Relaxed structures: La3Ni on amorphous ZrO2

The learned potential PET-MAD made the oxide and the electrode by melting and quenching. DFT then relaxed the atoms toward forces of 0.1 eV/Å.

A periodic stack of oxide and electrode (La30Ni10O84Zr42), relaxed in r2SCAN:
166
Lattice="10.5 0 0 0 10.5 0 0 0 25.3801" pbc="T T T"
Zr 4.078 0.055 0.335
O 0.427 5.323 0.334
Zr 8.116 1.879 0.361
Zr 6.698 8.533 0.366
Zr 3.7 3.456 0.567
O 5.66 6.729 0.833
O 7.36 3.941 0.917
O 7.494 10.354 0.858
O 1.84 2.651 1.044
Zr 10.309 6.908 1.111
O 2.186 10.369 1.099
O 9.797 2.854 1.275
O 4.813 9.018 1.454
O 4.666 1.647 1.617
O 1.813 7.625 1.562
O 10.34 0.26 1.82
O 3.917 4.987 1.812
Zr 3.93 7.165 2.179
O 7.707 8.163 2.291
O 9.064 5.716 2.351
O 7.727 1.783 2.491
Zr 0.806 2.138 2.666
Zr 1.336 9.333 2.654
Zr 8.454 10.036 2.671
Zr 8.17 3.824 2.767
O 10.112 8.228 3.014
Zr 5.695 1.486 3.46
O 3.097 8.824 3.546
O 6.016 3.542 3.642
O 2.404 3.218 3.698
O 2.637 6.155 3.713
O 5.178 6.751 3.74
O 6.657 10.252 3.712
O 9.915 3.177 3.812
Zr 8.603 6.965 3.892
Zr 4.061 4.653 3.98
O 1.385 0.585 4.055
O 8.02 4.961 4.575
O 9.162 10.391 4.583
O 4.104 1.07 4.705
O 10.142 6.387 5.252
Zr 3.339 9.717 5.319
Zr 1.825 6.644 5.424
O 7.578 7.913 5.488
O 6.785 1.73 5.572
Zr 2.368 2.508 5.635
Zr 9.926 4.226 5.556
Zr 5.489 7.188 5.693
Zr 7.351 10.16 5.743
Zr 6.449 3.942 5.85
Zr 0.188 0.136 5.95
O 4.322 3.462 5.907
O 1.259 8.77 5.855
O 5.295 9.425 5.927
O 1.428 4.575 6.024
O 3.536 7.687 6.255
O 0.248 2.227 6.369
O 2.445 0.605 6.705
O 8.571 4.065 7.05
O 6.113 5.694 6.977
La 4.966 1.299 7.324
La 9.501 7.913 7.29
La 3.677 5.064 7.691
O 6.931 0.078 7.873
La 8.621 1.791 8.019
La 2.379 8.56 8.346
La 0.523 4.786 8.552
La 1.781 1.53 9.121
La 7.336 5.123 9.088
Ni 9.043 7.249 9.85
Ni 1.049 6.96 10.047
La 6.696 9.458 10.017
Ni 9.933 2.89 10.321
Ni 1.937 4.412 10.677
La 10.138 9.716 10.786
La 4.384 3.124 10.881
La 4.045 6.484 11.015
Ni 9.825 5.184 11.07
La 3.669 9.633 11.21
La 8.101 2.432 12.096
La 8.123 6.603 12.435
La 1.183 6.632 12.653
La 1.131 2.929 12.813
La 5.034 8.048 13.913
La 4.915 1.392 14.045
La 1.303 9.938 14.228
La 8.088 9.866 14.204
Ni 9.813 1.626 14.363
La 5.297 4.67 14.368
Ni 10.063 7.531 14.512
Ni 7.313 2.416 15.038
Ni 7.348 6.896 15.096
La 9.067 4.335 15.568
Ni 3.797 10.207 15.604
La 2.168 6.275 15.863
La 2.17 2.189 16.992
La 5.317 8.508 17.103
La 9.298 7.691 17.15
La 9.403 0.988 17.3
La 5.695 1.492 17.569
La 6.147 5.296 18.001
O 1.858 6.094 18.045
O 7.328 7.691 18.643
O 3.632 8.357 18.775
O 9.394 9.625 18.775
Zr 0.276 4.852 18.884
O 7.702 1.191 19.047
O 3.633 1.49 18.998
O 1.922 3.394 19.037
O 5.508 10.048 19.08
O 5.758 3.195 19.29
O 10.063 6.797 19.303
Zr 7.437 9.685 19.647
Zr 7.847 3.134 19.684
O 4.405 5.457 19.742
Zr 2.805 6.739 19.691
Zr 3.532 10.106 19.795
Zr 3.835 3.311 20.136
Zr 8.356 6.784 20.284
Zr 0.691 2.225 20.4
Zr 0.117 9.731 20.473
O 9.691 3.783 20.587
O 7.15 5.111 20.562
O 1.798 8.475 20.574
O 1.561 5.435 20.652
O 6.337 7.723 21.011
O 1.871 0.457 21.082
O 8.871 8.683 21.117
O 9.714 0.997 21.294
O 6.864 10.431 21.544
O 4.562 1.87 21.648
O 2.23 2.994 21.658
O 7.566 2.6 21.831
Zr 5.578 5.946 21.81
O 4.04 9.616 21.804
O 3.524 6.841 21.932
O 4.347 4.338 22.097
O 8.948 6.302 22.275
Zr 8.864 4.248 22.474
Zr 2.179 5.116 22.59
Zr 2.272 8.432 22.582
Zr 5.874 8.973 22.585
Zr 8.28 0.774 22.74
Zr 2.85 1.277 22.733
O 0.31 9.396 22.814
O 0.332 4.351 23.008
Zr 5.653 2.867 23.091
O 6.86 4.718 23.108
O 1.238 6.901 23.268
Zr 9.407 7.935 23.38
O 5.873 7.063 23.534
O 7.803 9.156 23.634
O 1.23 1.657 23.948
O 2.614 9.913 24.035
O 6.882 1.588 24.115
O 8.977 3.242 24.222
O 4.116 1.742 24.332
O 2.53 4.184 24.422
O 9.358 0.709 24.538
O 5.369 9.598 24.462
O 5.213 4.051 24.769
Zr 0.497 3.498 24.918
Zr 0.681 10.404 24.924
Zr 6.698 5.458 25.082
O 8.304 6.891 25.097
O 10.316 8.537 25.22

A periodic stack of oxide and electrode (La30Ni10O84Zr42), relaxed in r2SCAN:
166
Lattice="10.5 0 0 0 10.5 0 0 0 25.5001" pbc="T T T"
O 4.112 2.95 0.022
Zr 6.197 6.341 0.027
Zr 8.086 2.184 0.074
Zr 3.406 8.521 0.146
O 4.454 10.226 0.082
Zr 2.02 5.451 0.343
O 0.79 0.757 0.444
O 6.158 1.553 0.743
O 8.572 0.37 0.834
Zr 2.269 2.169 0.792
O 4.16 6.365 0.751
O 6.581 4.402 0.913
O 6.551 8.763 1.106
O 8.011 6.602 1.159
O 2.043 7.365 1.348
Zr 5.182 3.296 1.777
O 2.544 4.004 1.791
Zr 8.797 4.802 1.839
O 0.148 5.49 1.808
O 9.427 8.782 1.813
O 8.811 2.644 2.045
Zr 5.41 10.479 2.049
O 3.711 1.325 2.093
Zr 10.118 0.393 2.175
O 4.008 8.901 2.254
O 1.198 1.858 2.704
O 5.916 6.642 2.807
Zr 0.596 7.575 2.847
Zr 7.543 7.95 2.84
Zr 3.801 6.925 2.87
O 1.125 9.682 2.896
O 6.175 2.09 3.193
O 6.906 9.85 3.319
O 4.801 4.26 3.557
O 1.968 5.936 3.571
O 7.645 4.525 3.655
Zr 2.51 0.481 3.774
Zr 1.576 3.877 3.767
O 9.276 7.257 3.917
O 9.4 0.783 4.044
Zr 8.3 2.483 4.162
O 10.15 3.697 4.253
O 4.534 0.197 4.353
O 2.938 2.474 4.492
Zr 6.132 5.612 4.678
Zr 4.962 2.456 4.902
O 4.216 6.639 4.89
O 6.863 7.76 4.901
Zr 6.332 9.883 5.32
O 1.613 0.325 5.635
O 6.754 1.445 5.551
Zr 2.2 6.837 5.558
O 1.844 4.632 5.809
Zr 8.802 7.559 5.943
O 8.328 9.637 6.035
O 5.514 4.124 6.1
Zr 10.061 0.404 6.229
O 9.082 2.245 6.235
O 7.89 5.717 6.159
O 0.168 6.804 6.439
La 10.03 4.422 6.655
O 4.183 1.718 6.813
O 2.513 8.358 6.857
O 5.218 9.615 6.976
Zr 3.183 10.32 7.121
La 3.275 3.718 7.451
La 7.271 1.923 7.949
La 6.692 5.331 8.176
La 7.05 9.179 8.542
La 0.965 7.86 8.604
Ni 10.107 10.373 8.619
Ni 9.438 4.268 9.419
Ni 2.176 10.357 9.451
La 0.668 2.182 9.783
La 4.089 8.474 10.519
La 4.377 1.449 10.588
La 8.397 6.5 10.7
La 4.704 4.911 10.868
Ni 6.393 10.468 10.947
La 9.214 10.044 11.073
La 7.951 3.125 11.371
La 0.96 5.109 11.511
Ni 8.76 5.659 13.139
La 6.565 7.936 13.14
Ni 4.514 3.25 13.406
La 2.175 1.699 13.472
La 5.983 1.048 13.991
La 9.538 1.705 14.027
La 10.157 8.416 14.031
La 3.201 5.578 14.14
La 3.215 9.024 14.212
La 6.54 4.496 14.697
La 10.382 5.031 15.046
Ni 5.32 7.295 15.38
Ni 8.241 6.774 15.459
Ni 1.27 0.424 15.682
Ni 1.613 8.505 16.114
La 3.411 2.862 16.741
La 7.253 9.015 16.671
La 3.551 6.614 17.545
La 10.257 1.453 17.565
La 3.613 10.204 17.809
La 7.631 5.285 17.947
La 0.147 7.724 17.941
Zr 6.708 1.42 18.145
O 8.407 0.081 18.36
O 8.186 2.824 18.573
O 3.063 4.388 18.814
O 5.858 10.018 18.898
O 4.959 2.169 19.028
O 5.532 6.296 18.972
O 8.026 7.83 19.254
O 0.503 10.07 19.396
Zr 5.01 4.241 19.55
O 1.766 6.766 19.593
O 0.41 2.781 19.698
Zr 5.813 8.122 19.787
O 9.703 5.142 19.945
Zr 1.393 4.718 19.985
Zr 9.056 9.695 20.109
O 3.128 0.085 20.249
Zr 8.903 3.198 20.422
O 7.171 4.664 20.465
Zr 2.464 8.547 20.676
Zr 1.286 1.102 20.766
O 9.399 1.086 21.036
Zr 4.666 1.484 21.018
O 2.826 2.56 21.033
Zr 8.511 6.536 21.027
O 9.947 8.036 21.117
O 6.852 2.028 21.181
O 4.528 5.095 21.382
O 4.413 8.228 21.371
O 6.685 7.242 21.609
O 7.556 9.736 21.556
O 1.264 9.823 22.039
O 1.123 4.469 22.055
Zr 6.268 3.904 22.301
O 2.2 7.202 22.264
O 8.639 3.641 22.418
O 5.146 0.185 22.637
Zr 7.93 1.016 22.637
O 0.933 1.902 22.616
O 4.563 2.708 22.82
O 9.397 6.227 22.807
Zr 4.069 6.367 22.788
Zr 6.18 8.818 22.936
Zr 2.544 3.219 23.096
Zr 0.423 7.726 23.14
Zr 10.106 4.487 23.67
O 5.833 5.375 23.78
Zr 0.809 0.318 23.95
O 6.822 2.38 23.867
O 3.04 5.138 23.995
O 9.829 9.209 24.035
O 9.348 1.453 24.059
O 4.709 7.84 24.16
O 7.143 10.24 24.156
O 2.723 1.351 24.269
O 7.303 7.647 24.275
Zr 4.988 1.335 24.439
O 1.874 8.951 24.485
O 0.593 6.213 24.557
O 1.244 3.588 24.882
O 8.993 4.082 25.327
Zr 8.308 8.987 25.475

A periodic stack of oxide and electrode (La30Ni10O84Zr42), relaxed in r2SCAN:
166
Lattice="10.5 0 0 0 10.5 0 0 0 25.7476" pbc="T T T"
O 4.767 2.62 0.094
O 5.32 9.051 0.275
O 2.835 0.47 0.441
Zr 9.384 8.953 0.416
O 8.896 2.154 0.537
Zr 7.21 5.722 0.53
Zr 3.92 7.399 0.478
Zr 9.98 4.085 0.601
O 1.373 2.739 0.774
Zr 6.807 2.555 1.04
O 2.174 8.301 0.996
O 7.716 7.86 1.083
O 0.316 10.474 1.118
O 5.391 6.353 1.388
O 1.054 5.071 1.576
O 5.693 0.872 1.706
O 10.233 7.871 1.839
O 8.889 5.592 1.922
O 8.321 10.155 1.893
O 3.529 3.932 1.977
O 6.426 4.341 2.175
Zr 6.395 9.53 2.175
Zr 2.146 9.997 2.172
Zr 9.634 1.209 2.446
Zr 1.365 6.793 2.521
O 10.077 3.28 2.668
O 3.458 7.038 2.663
Zr 1.777 3.375 2.933
O 7.727 2.118 3.024
O 1.285 1.24 3.123
Zr 4.633 5.302 3.134
Zr 8.611 7.325 3.085
O 4.067 9.737 3.076
Zr 8.232 4.112 3.265
O 6.672 8.069 3.54
O 1.582 8.678 3.649
O 2.417 5.115 3.923
O 0.102 6.503 4.141
O 6.495 10.488 4.213
O 7.823 5.881 4.304
O 9.574 0.878 4.44
O 3.279 2.312 4.479
Zr 3.496 8.204 4.543
O 5.449 4.145 4.663
O 8.944 8.566 4.69
Zr 4.495 0.61 4.78
O 4.675 6.566 4.915
O 0.761 3.336 5.128
Zr 7.722 1.456 5.219
Zr 1.043 1.205 5.317
O 2.689 10.303 5.336
O 8.128 3.515 5.365
Zr 1.243 5.258 5.648
Zr 7.018 8.719 5.566
Zr 0.092 8.082 5.774
Zr 6.832 5.136 5.933
O 4.875 9.133 5.933
O 5.71 1.858 5.95
O 2.174 7.424 6.004
Zr 4.154 3.349 6.167
O 0.432 9.992 6.427
O 10.199 6.162 6.706
O 7.519 10.376 6.653
O 6.805 7.053 6.788
O 2.776 4.727 6.869
O 5.389 4.666 7.313
La 4.329 6.809 7.435
La 9.471 3.523 7.514
La 2.611 10.129 7.706
La 5.717 0.764 8.164
La 9.443 10.463 8.196
La 8.78 6.859 8.448
La 1.79 3.178 8.609
La 6.065 4.019 9.529
Ni 0.188 8.284 10.178
Ni 0.02 2.084 10.329
Ni 5.197 6.67 10.469
La 2.478 6.496 10.852
La 4.873 9.333 11.03
La 3.129 2.679 11.442
La 9.899 4.612 11.439
La 8.284 0.947 11.497
Ni 7.098 5.702 11.464
La 1.208 10.155 11.695
Ni 5.591 1.499 11.77
La 8.356 7.861 12.003
Ni 6.005 9.913 13.248
La 6.41 3.383 13.392
La 5.134 6.9 13.651
Ni 3.522 9.032 13.894
La 0.078 2.336 14.019
La 1.081 7.635 14.027
Ni 10.155 10.15 14.145
La 3.885 1.013 14.431
La 8.814 5.325 14.497
La 2.431 4.086 14.642
La 7.736 9.855 15.014
Ni 6.9 7.063 15.755
Ni 0.038 4.319 16.727
La 4.747 8.687 16.739
La 1.162 9.912 16.867
La 5.827 4.864 17.096
La 8.929 2.514 17.202
La 2.451 2.524 17.537
La 1.935 6.031 17.469
La 8.898 7.025 17.865
O 7.515 5.247 18.643
O 0.07 9.243 18.841
O 2.61 7.772 19.017
O 2.146 4.313 19.233
O 4.765 5.771 19.191
O 5.224 9.104 19.206
O 4.063 2.416 19.38
O 0.2 6.288 19.479
Zr 4.289 0.432 19.664
O 8.986 2.673 19.679
Zr 0.156 4.15 19.725
O 8.25 0.127 19.887
Zr 10.192 0.696 19.985
O 7.976 7.618 19.987
Zr 4.035 4.186 20.34
Zr 4.247 7.527 20.348
Zr 0.918 8.035 20.256
Zr 6.802 5.924 20.408
Zr 6.884 9.172 20.661
O 5.945 0.752 20.818
O 0.808 2.323 20.916
O 6.089 3.772 20.871
O 3.095 10.055 20.92
Zr 7.469 2.067 20.972
O 0.454 9.842 21.314
O 10.084 4.534 21.748
O 2.668 4.345 21.832
O 4.832 5.883 21.764
O 2.543 7.527 21.783
O 5.178 8.596 21.922
O 10.207 7.575 21.983
O 8.912 0.977 22.259
O 7.709 5.78 22.312
Zr 1.075 3.34 22.636
O 7.616 9.059 22.697
Zr 3.016 9.378 22.802
O 7.353 2.919 22.853
Zr 9.728 9.429 22.897
Zr 3.083 5.916 23.249
Zr 9.659 6.035 23.161
Zr 6.245 4.631 23.292
O 1.131 5.327 23.648
O 4.58 10.281 23.735
Zr 5.932 8.494 23.798
O 1.408 10.074 23.774
O 4.322 4.373 23.863
O 2.35 2.398 24.102
O 3.81 7.798 24.07
Zr 8.424 1.767 24.152
O 10.306 2.728 24.255
O 9.6 7.948 24.421
O 6.287 6.61 24.479
O 9.541 0.053 24.676
O 9.048 5.335 25.025
Zr 1.044 1.107 25.148
O 6.791 1.059 25.061
O 6.826 3.993 25.177
O 3.06 5.762 25.445
Zr 4.773 0.636 25.562
Zr 3.155 3.704 25.638
